Relaxed structures from a DFT study of Ru(Me-amd)(CO)2 adsorbed on Ru(0001)

They can include metastable forms and reference structures, such as a clean host or a free molecule. Learned potentials proposed many of the starting structures, and made any amorphous part.

A slab (C6H9N2O2Ru101), relaxed in rev-vdW-DF2 with the first 50 atoms held:
120
Lattice="13.5531 0 0 -6.7765 11.7373 0 0 0 25" pbc="T T F"
Ru 0 1.565 6
Ru 2.711 1.565 6
Ru 5.421 1.565 6
Ru 8.132 1.565 6
Ru 10.842 1.565 6
Ru -1.355 3.912 6
Ru 1.355 3.912 6
Ru 4.066 3.912 6
Ru 6.777 3.912 6
Ru 9.487 3.912 6
Ru -2.711 6.26 6
Ru 0 6.26 6
Ru 2.711 6.26 6
Ru 5.421 6.26 6
Ru 8.132 6.26 6
Ru -4.066 8.607 6
Ru -1.355 8.607 6
Ru 1.355 8.607 6
Ru 4.066 8.607 6
Ru 6.776 8.607 6
Ru -5.421 10.955 6
Ru -2.711 10.955 6
Ru 0 10.955 6
Ru 2.711 10.955 6
Ru 5.421 10.955 6
Ru 1.355 0.782 8.138
Ru 4.066 0.782 8.138
Ru 6.777 0.782 8.138
Ru 9.487 0.782 8.138
Ru 12.198 0.782 8.138
Ru 0 3.13 8.138
Ru 2.711 3.13 8.138
Ru 5.421 3.13 8.138
Ru 8.132 3.13 8.138
Ru 10.843 3.13 8.138
Ru -1.355 5.477 8.138
Ru 1.355 5.477 8.138
Ru 4.066 5.477 8.138
Ru 6.777 5.477 8.138
Ru 9.487 5.477 8.138
Ru -2.711 7.825 8.138
Ru 0 7.825 8.138
Ru 2.711 7.825 8.138
Ru 5.421 7.825 8.138
Ru 8.132 7.825 8.138
Ru -4.066 10.172 8.138
Ru -1.355 10.172 8.138
Ru 1.355 10.172 8.138
Ru 4.066 10.172 8.138
Ru 6.777 10.172 8.138
Ru -1.366 3.915 10.247
Ru 0.008 1.54 10.255
Ru 2.709 1.561 10.275
Ru 5.42 1.56 10.274
Ru 8.129 1.562 10.27
Ru 10.849 1.564 10.288
Ru 1.376 3.91 10.258
Ru 4.07 3.915 10.272
Ru 6.779 3.917 10.279
Ru 9.489 3.921 10.277
Ru -2.713 6.26 10.278
Ru 0.005 6.26 10.278
Ru 2.709 6.262 10.29
Ru 5.417 6.258 10.28
Ru 8.127 6.262 10.257
Ru -4.068 8.606 10.278
Ru -1.353 8.606 10.27
Ru 1.357 8.611 10.28
Ru 4.062 8.603 10.274
Ru 6.775 8.604 10.277
Ru -5.423 10.959 10.27
Ru -2.711 10.96 10.269
Ru 0 10.96 10.274
Ru 2.71 10.955 10.273
Ru 5.431 10.954 10.275
Ru 4.06 0.777 12.343
Ru 6.773 0.79 12.343
Ru 9.486 0.755 12.332
Ru 2.759 3.142 12.336
Ru 5.424 3.126 12.34
Ru 8.096 3.119 12.331
Ru 0.026 3.16 12.307
Ru 4.077 5.471 12.344
Ru 6.777 5.473 12.336
Ru 2.717 7.833 12.345
Ru 5.418 7.83 12.34
Ru 8.139 7.83 12.334
Ru -2.742 7.877 12.327
Ru 0.024 7.864 12.333
Ru 6.784 10.127 12.344
Ru -4.069 10.187 12.339
Ru -1.357 10.176 12.336
Ru 1.351 10.181 12.34
Ru 4.07 10.175 12.338
Ru 12.157 0.734 12.407
Ru 1.379 0.777 12.436
Ru 10.788 3.137 12.386
Ru 1.36 5.457 12.368
Ru 9.494 5.465 12.441
Ru -1.347 5.554 12.439
C -0.005 1.6 13.697
N 10.725 3.583 14.433
C 10.306 4.999 14.442
N -1.925 5.665 14.429
Ru -0.759 4.017 14.547
O -0.188 1.959 14.895
H -2.463 7.653 14.952
H 8.997 2.559 15.139
C 0.861 4.778 15.133
H -0.724 7.25 15.091
H 10.537 1.661 15.233
C -1.741 6.865 15.246
C 10.078 2.65 15.359
H 9.094 6.485 15.437
H 8.409 4.857 15.452
C 9.347 5.421 15.535
O 1.727 5.249 15.755
H -1.886 6.637 16.316
H 10.203 2.973 16.406
H 9.772 5.251 16.543

A slab (C6H9N2O2Ru101), relaxed in rev-vdW-DF2 with the first 50 atoms held:
120
Lattice="13.5531 0 0 -6.7765 11.7373 0 0 0 25" pbc="T T F"
Ru 0 1.565 6
Ru 2.711 1.565 6
Ru 5.421 1.565 6
Ru 8.132 1.565 6
Ru 10.842 1.565 6
Ru -1.355 3.912 6
Ru 1.355 3.912 6
Ru 4.066 3.912 6
Ru 6.777 3.912 6
Ru 9.487 3.912 6
Ru -2.711 6.26 6
Ru 0 6.26 6
Ru 2.711 6.26 6
Ru 5.421 6.26 6
Ru 8.132 6.26 6
Ru -4.066 8.607 6
Ru -1.355 8.607 6
Ru 1.355 8.607 6
Ru 4.066 8.607 6
Ru 6.776 8.607 6
Ru -5.421 10.955 6
Ru -2.711 10.955 6
Ru 0 10.955 6
Ru 2.711 10.955 6
Ru 5.421 10.955 6
Ru 1.355 0.782 8.138
Ru 4.066 0.782 8.138
Ru 6.777 0.782 8.138
Ru 9.487 0.782 8.138
Ru 12.198 0.782 8.138
Ru 0 3.13 8.138
Ru 2.711 3.13 8.138
Ru 5.421 3.13 8.138
Ru 8.132 3.13 8.138
Ru 10.843 3.13 8.138
Ru -1.355 5.477 8.138
Ru 1.355 5.477 8.138
Ru 4.066 5.477 8.138
Ru 6.777 5.477 8.138
Ru 9.487 5.477 8.138
Ru -2.711 7.825 8.138
Ru 0 7.825 8.138
Ru 2.711 7.825 8.138
Ru 5.421 7.825 8.138
Ru 8.132 7.825 8.138
Ru -4.066 10.172 8.138
Ru -1.355 10.172 8.138
Ru 1.355 10.172 8.138
Ru 4.066 10.172 8.138
Ru 6.777 10.172 8.138
Ru 4.076 3.922 10.249
Ru 0 1.568 10.293
Ru 2.705 1.556 10.261
Ru 5.423 1.561 10.269
Ru 8.126 1.565 10.274
Ru 10.839 1.559 10.267
Ru -1.351 3.921 10.273
Ru 1.358 3.902 10.254
Ru 6.78 3.914 10.27
Ru 9.479 3.913 10.271
Ru 0.012 6.249 10.288
Ru -2.714 6.264 10.274
Ru 2.699 6.261 10.282
Ru 5.425 6.27 10.282
Ru 8.13 6.261 10.273
Ru -4.069 8.613 10.279
Ru -1.352 8.607 10.282
Ru 1.355 8.603 10.272
Ru 4.061 8.606 10.285
Ru 6.773 8.612 10.281
Ru -2.713 10.949 10.271
Ru -5.426 10.959 10.285
Ru 0 10.956 10.274
Ru 2.704 10.955 10.274
Ru 5.42 10.955 10.279
Ru 12.159 0.742 12.329
Ru 4.095 0.782 12.323
Ru 6.774 0.782 12.342
Ru 9.48 0.78 12.34
Ru 2.818 3.118 12.301
Ru 5.427 3.13 12.327
Ru 8.127 3.128 12.342
Ru 10.789 3.132 12.315
Ru -1.396 5.51 12.331
Ru 4.095 5.493 12.335
Ru 6.779 5.474 12.338
Ru 9.486 5.481 12.334
Ru -2.716 7.833 12.341
Ru -0.019 7.845 12.343
Ru 2.718 7.841 12.345
Ru 5.424 7.836 12.346
Ru 8.131 7.827 12.341
Ru -4.058 10.157 12.337
Ru -1.356 10.172 12.343
Ru 1.353 10.174 12.341
Ru 4.053 10.166 12.345
Ru 6.771 10.169 12.345
Ru 1.348 0.804 12.429
Ru -0.112 3.095 12.417
Ru 1.359 5.504 12.489
Ru 1.701 3.624 14.43
N 1.426 1.356 14.537
N -0.337 2.841 14.547
C 1.205 5.627 14.514
H 3.35 0.578 14.831
H -1.553 4.525 14.838
H 11.174 2.97 15.112
C 0.335 1.86 15.208
C 2.376 0.574 15.346
C -1.429 3.517 15.259
C 3.241 3.961 15.43
O 0.912 6.366 15.394
H -4.727 11.261 15.43
O 4.194 4.168 16.064
H 2.514 1.013 16.347
H -1.216 3.612 16.334
H 12.312 1.215 16.497
C -0.146 1.304 16.517
H 0.277 0.308 16.687
H 0.126 1.945 17.369

A slab (C6H9N2O2Ru101), relaxed in rev-vdW-DF2 with the first 50 atoms held:
120
Lattice="13.5531 0 0 -6.7765 11.7373 0 0 0 25" pbc="T T F"
Ru 0 1.565 6
Ru 2.711 1.565 6
Ru 5.421 1.565 6
Ru 8.132 1.565 6
Ru 10.842 1.565 6
Ru -1.355 3.912 6
Ru 1.355 3.912 6
Ru 4.066 3.912 6
Ru 6.777 3.912 6
Ru 9.487 3.912 6
Ru -2.711 6.26 6
Ru 0 6.26 6
Ru 2.711 6.26 6
Ru 5.421 6.26 6
Ru 8.132 6.26 6
Ru -4.066 8.607 6
Ru -1.355 8.607 6
Ru 1.355 8.607 6
Ru 4.066 8.607 6
Ru 6.776 8.607 6
Ru -5.421 10.955 6
Ru -2.711 10.955 6
Ru 0 10.955 6
Ru 2.711 10.955 6
Ru 5.421 10.955 6
Ru 1.355 0.782 8.138
Ru 4.066 0.782 8.138
Ru 6.777 0.782 8.138
Ru 9.487 0.782 8.138
Ru 12.198 0.782 8.138
Ru 0 3.13 8.138
Ru 2.711 3.13 8.138
Ru 5.421 3.13 8.138
Ru 8.132 3.13 8.138
Ru 10.843 3.13 8.138
Ru -1.355 5.477 8.138
Ru 1.355 5.477 8.138
Ru 4.066 5.477 8.138
Ru 6.777 5.477 8.138
Ru 9.487 5.477 8.138
Ru -2.711 7.825 8.138
Ru 0 7.825 8.138
Ru 2.711 7.825 8.138
Ru 5.421 7.825 8.138
Ru 8.132 7.825 8.138
Ru -4.066 10.172 8.138
Ru -1.355 10.172 8.138
Ru 1.355 10.172 8.138
Ru 4.066 10.172 8.138
Ru 6.777 10.172 8.138
Ru 6.789 8.616 10.246
Ru -0.007 1.565 10.284
Ru 2.711 1.566 10.282
Ru 5.423 1.567 10.278
Ru 8.137 1.565 10.283
Ru 10.841 1.561 10.273
Ru -1.36 3.912 10.27
Ru 1.349 3.906 10.264
Ru 4.06 3.924 10.291
Ru 6.772 3.912 10.271
Ru 9.486 3.913 10.273
Ru -0.007 6.249 10.267
Ru 5.418 6.241 10.251
Ru -2.714 6.262 10.276
Ru 2.709 6.254 10.275
Ru 8.132 6.256 10.271
Ru -4.064 8.607 10.271
Ru -1.367 8.614 10.273
Ru 1.369 8.623 10.272
Ru 4.057 8.597 10.262
Ru -5.419 10.963 10.283
Ru -2.713 10.958 10.273
Ru -0.004 10.959 10.28
Ru 2.716 10.953 10.28
Ru 5.413 10.956 10.279
Ru 1.351 0.792 12.343
Ru 4.064 0.79 12.342
Ru 6.774 0.787 12.34
Ru 9.473 0.799 12.343
Ru 12.204 0.801 12.342
Ru -0.014 3.125 12.338
Ru 2.718 3.099 12.333
Ru 5.437 3.118 12.342
Ru 8.131 3.134 12.341
Ru 10.842 3.134 12.341
Ru -1.378 5.466 12.333
Ru 6.811 5.474 12.33
Ru 9.488 5.48 12.34
Ru -2.722 7.824 12.341
Ru 5.502 7.813 12.286
Ru 8.133 7.823 12.328
Ru -0.058 7.86 12.311
Ru -4.066 10.172 12.337
Ru -1.357 10.178 12.339
Ru 1.323 10.193 12.34
Ru 6.804 10.185 12.334
Ru 1.311 5.508 12.367
Ru 2.601 7.763 12.432
Ru 4.091 5.457 12.546
Ru 4.065 10.197 12.458
N 2.005 6.526 14.068
Ru 4.437 8.323 14.392
C 3.051 5.62 14.47
C 3.809 10.254 14.494
N 4.316 6.196 14.592
H 0.401 7.728 14.752
H 1.637 4.139 15.134
H 6.314 5.879 15.151
C 1.153 7.03 15.161
H 3.326 3.631 15.311
H 5.305 4.415 15.269
C 2.646 4.488 15.391
C 5.318 5.503 15.423
O 3.41 10.967 15.352
C 5.857 8.645 15.558
H 0.621 6.209 15.666
H 1.766 7.586 15.896
O 6.786 8.871 16.218
H 2.649 4.827 16.443
H 5.134 5.729 16.488

A slab (C6H9N2O2Ru101), relaxed in rev-vdW-DF2 with the first 50 atoms held:
120
Lattice="13.5531 0 0 -6.7765 11.7373 0 0 0 25" pbc="T T F"
Ru 0 1.565 6
Ru 2.711 1.565 6
Ru 5.421 1.565 6
Ru 8.132 1.565 6
Ru 10.842 1.565 6
Ru -1.355 3.912 6
Ru 1.355 3.912 6
Ru 4.066 3.912 6
Ru 6.777 3.912 6
Ru 9.487 3.912 6
Ru -2.711 6.26 6
Ru 0 6.26 6
Ru 2.711 6.26 6
Ru 5.421 6.26 6
Ru 8.132 6.26 6
Ru -4.066 8.607 6
Ru -1.355 8.607 6
Ru 1.355 8.607 6
Ru 4.066 8.607 6
Ru 6.776 8.607 6
Ru -5.421 10.955 6
Ru -2.711 10.955 6
Ru 0 10.955 6
Ru 2.711 10.955 6
Ru 5.421 10.955 6
Ru 1.355 0.782 8.138
Ru 4.066 0.782 8.138
Ru 6.777 0.782 8.138
Ru 9.487 0.782 8.138
Ru 12.198 0.782 8.138
Ru 0 3.13 8.138
Ru 2.711 3.13 8.138
Ru 5.421 3.13 8.138
Ru 8.132 3.13 8.138
Ru 10.843 3.13 8.138
Ru -1.355 5.477 8.138
Ru 1.355 5.477 8.138
Ru 4.066 5.477 8.138
Ru 6.777 5.477 8.138
Ru 9.487 5.477 8.138
Ru -2.711 7.825 8.138
Ru 0 7.825 8.138
Ru 2.711 7.825 8.138
Ru 5.421 7.825 8.138
Ru 8.132 7.825 8.138
Ru -4.066 10.172 8.138
Ru -1.355 10.172 8.138
Ru 1.355 10.172 8.138
Ru 4.066 10.172 8.138
Ru 6.777 10.172 8.138
Ru -0.017 6.266 10.248
Ru 0.003 1.583 10.288
Ru 2.7 1.566 10.273
Ru 5.426 1.566 10.266
Ru 8.134 1.561 10.274
Ru 10.845 1.569 10.271
Ru -1.353 3.903 10.282
Ru 1.361 3.921 10.253
Ru 4.062 3.912 10.292
Ru 6.777 3.913 10.278
Ru 9.489 3.91 10.284
Ru -2.723 6.261 10.282
Ru 2.722 6.261 10.262
Ru 5.418 6.255 10.285
Ru 8.129 6.256 10.28
Ru -4.067 8.607 10.273
Ru -1.361 8.611 10.269
Ru 1.357 8.613 10.269
Ru 4.072 8.609 10.272
Ru 6.772 8.604 10.278
Ru -2.707 10.95 10.272
Ru -5.424 10.953 10.274
Ru 0.002 10.951 10.275
Ru 2.709 10.955 10.274
Ru 5.419 10.96 10.283
Ru 1.346 0.734 12.331
Ru 4.092 0.737 12.315
Ru 6.781 0.778 12.34
Ru 9.488 0.779 12.342
Ru 12.19 0.757 12.343
Ru 5.477 3.114 12.329
Ru 8.143 3.123 12.346
Ru 10.823 3.129 12.344
Ru -1.385 5.496 12.334
Ru 6.783 5.474 12.345
Ru 9.475 5.474 12.347
Ru 1.309 5.573 12.299
Ru -2.709 7.828 12.339
Ru -0.004 7.831 12.325
Ru 2.697 7.848 12.324
Ru 5.43 7.837 12.337
Ru 8.131 7.823 12.34
Ru -4.069 10.17 12.333
Ru -1.352 10.168 12.342
Ru 1.357 10.17 12.342
Ru 4.066 10.173 12.342
Ru 6.773 10.164 12.34
Ru 2.802 3.053 12.418
Ru 4.049 5.463 12.428
Ru -0.028 3.12 12.489
Ru 1.426 4.352 14.429
C -0.058 2.916 14.513
N 3.127 2.987 14.547
N 3.522 5.258 14.534
H 2.281 1.09 14.841
H 3.223 7.311 14.827
H 4.041 1.157 15.115
C 3.638 4.062 15.206
C 3.091 1.704 15.261
C 3.719 6.472 15.343
O -0.548 2.291 15.393
C 0.361 5.511 15.435
H 4.79 6.72 15.427
O -0.295 6.229 16.073
H 2.902 1.841 16.336
H 3.27 6.37 16.344
H 4.962 3.01 16.515
C 4.362 3.931 16.514
H 5.039 4.781 16.658
H 3.675 3.889 17.371
